Relaxed crystal structures

Li6CuAsS2 (P63/mmc), relaxed in r2SCAN:
{"group": "P6_3/mmc", "cell": {"a": 4.099, "c": 21.149}, "sites": [["As", "2b", 0, 0, 0.25], ["S", "4f", "1/3", "2/3", 0.0768], ["Cu", "2d", "2/3", "1/3", 0.25], ["Li", "4f", "1/3", "2/3", 0.1898], ["Li", "4e", 0, 0, 0.117], ["Li", "4f", "1/3", "2/3", 0.9606]]}

Li5CuS3 (Cccm), relaxed in r2SCAN:
{"group": "Cccm", "cell": {"a": 5.651, "b": 16.934, "c": 5.616}, "sites": [["Cu", "4a", 0, 0, 0.25], ["Li", "4b", 0, 0.5, 0.25], ["Li", "8h", 0, 0.1645, 0.25], ["Li", "8h", 0, 0.333, 0.25], ["S", "8l", 0.247, 0.0817, 0], ["S", "4f", 0.25, 0.75, 0]]}

Li5BeAsS2 (P3m1), relaxed in r2SCAN:
{"group": "P3m1", "cell": {"a": 3.962, "c": 9.941}, "sites": [["As", "1a", 0, 0, 0], ["Be", "1b", "1/3", "2/3", 0.0684], ["S", "1b", "1/3", "2/3", 0.3103], ["S", "1c", "2/3", "1/3", 0.6432], ["Li", "1a", 0, 0, 0.2419], ["Li", "1c", "2/3", "1/3", 0.3975], ["Li", "1b", "1/3", "2/3", 0.5641], ["Li", "1a", 0, 0, 0.7311], ["Li", "1c", "2/3", "1/3", 0.8946]]}
